Relaxed point defects in Sc5Cu2 (C2/c)

Each is one defect in a periodic cell, named by the atoms that it adds and removes. Nearby atoms may have rearranged, and its site needn't be the most stable one. Unless it was free, the lattice is the bulk crystal's, which may come from another functional.

One Sc vacancy (Cu16Sc39, net moment 0.6 μB), relaxed in r2SCAN:
55
Lattice="-7.1672 -3.0942 -6.1085 7.8418 3.0942 -6.3465 7.1672 -9.2825 6.1085" pbc="T T T"
Sc 1.81 -2.171 -9.712
Cu -1.147 -1.305 -9.618
Sc 4.543 -3.3 -8.121
Sc 0.405 -0.189 -7.829
Sc 3.731 -0.24 -7.519
Cu 6.149 -1.634 -6.585
Sc 1.723 -3.815 -6.534
Cu 6.228 -7.853 -6.393
Cu -1.334 -4.794 -6.439
Sc 6.347 -5.272 -6.124
Cu 1.936 -1.318 -6.003
Sc 6.328 0.883 -5.971
Sc -1.155 -2.291 -5.9
Sc 4.381 -8.986 -4.976
Sc 4.416 -2.779 -4.978
Cu 7.752 -9.106 -4.76
Sc -3.016 -5.953 -4.843
Sc 7.758 -2.728 -4.816
Sc 0.257 -5.983 -4.664
Sc 3.556 -5.889 -4.506
Sc 3.512 0.319 -4.384
Sc -4 -2.766 -4.278
Sc 9.085 -5.275 -3.463
Cu 6.077 -4.527 -3.475
Sc 1.56 -2.293 -3.465
Sc 1.526 -8.571 -3.348
Cu -1.496 -7.603 -3.282
Sc 6.31 -7.099 -3.207
Cu -1.499 -1.319 -3.249
Cu 9.219 -7.828 -3.108
Cu 9.308 -1.585 -3.037
Cu 1.815 -4.777 -2.896
Sc 6.18 -0.708 -2.899
Sc -1.276 -3.826 -2.823
Sc 11.678 -6.437 -2.001
Sc 4.291 -3.443 -1.903
Sc 4.15 -9.705 -1.822
Sc 7.576 -3.25 -1.683
Sc 0.083 -6.338 -1.554
Sc 10.897 -3.312 -1.49
Sc 3.419 -6.53 -1.404
Sc 0.093 -0.251 -1.344
Sc 3.302 -0.502 -1.239
Cu 5.814 -7.969 -0.411
Sc 8.904 -6.978 -0.406
Sc 1.434 -3.663 -0.393
Sc 1.257 -10.122 0.014
Sc 6.087 -5.459 0.144
Cu 9.136 -4.483 0.073
Cu 1.61 -7.591 0.207
Sc 4.036 -8.967 1.265
Sc 7.362 -9.031 1.482
Sc 3.212 -5.866 1.705
Cu 8.902 -8.011 3.414
Sc 5.861 -7.015 3.36

One Cu vacancy (Cu15Sc40, net moment 1 μB), relaxed in r2SCAN:
55
Lattice="-7.1672 -3.0942 -6.1085 7.8418 3.0942 -6.3465 7.1672 -9.2825 6.1085" pbc="T T T"
Sc 1.915 -2.333 -9.624
Cu -1.094 -1.375 -9.562
Sc 4.595 -3.395 -8.075
Sc 0.43 -0.262 -7.767
Sc 3.791 -0.334 -7.546
Cu 6.232 -7.918 -6.538
Cu -1.283 -4.831 -6.481
Sc 1.754 -3.903 -6.518
Cu 6.194 -1.676 -6.536
Sc 6.429 -5.429 -6.057
Cu 1.993 -1.405 -6.018
Sc 6.428 0.841 -6.043
Sc -1.097 -2.328 -5.927
Sc 4.444 -9.008 -4.966
Sc 4.436 -2.825 -4.973
Sc -3.084 -5.837 -4.851
Sc 7.776 -2.914 -4.778
Sc 7.84 -8.955 -4.718
Sc 0.249 -5.969 -4.68
Sc 3.564 -5.909 -4.513
Sc 3.587 0.267 -4.482
Sc -3.982 -2.665 -4.298
Sc 9.093 -5.642 -3.591
Cu 6.005 -4.493 -3.46
Sc 1.61 -8.486 -3.404
Sc 1.598 -2.318 -3.396
Cu -1.49 -7.558 -3.336
Cu -1.495 -1.366 -3.314
Cu 9.313 -1.713 -3.012
Sc 6.249 -0.809 -2.959
Sc 6.152 -6.975 -2.925
Cu 1.805 -4.805 -2.904
Sc -1.282 -3.865 -2.828
Sc 11.831 -6.414 -1.951
Sc 4.291 -9.565 -1.867
Sc 4.263 -3.379 -1.855
Sc 7.619 -3.403 -1.706
Sc 0.073 -6.402 -1.553
Sc 10.913 -3.406 -1.524
Sc 0.109 -0.215 -1.54
Sc 3.379 -6.456 -1.38
Sc 3.416 -0.278 -1.336
Sc 1.448 -10.041 -0.382
Cu 5.912 -7.896 -0.346
Sc 8.917 -6.987 -0.33
Sc 1.416 -3.854 -0.269
Cu 9.164 -4.5 0.103
Cu 1.645 -7.573 0.226
Sc 6.059 -5.399 0.162
Cu 1.652 -1.324 0.285
Sc 4.122 -8.95 1.228
Sc 7.43 -9.087 1.443
Sc 3.232 -5.885 1.741
Cu 9.004 -7.892 3.176
Sc 5.936 -6.96 3.267
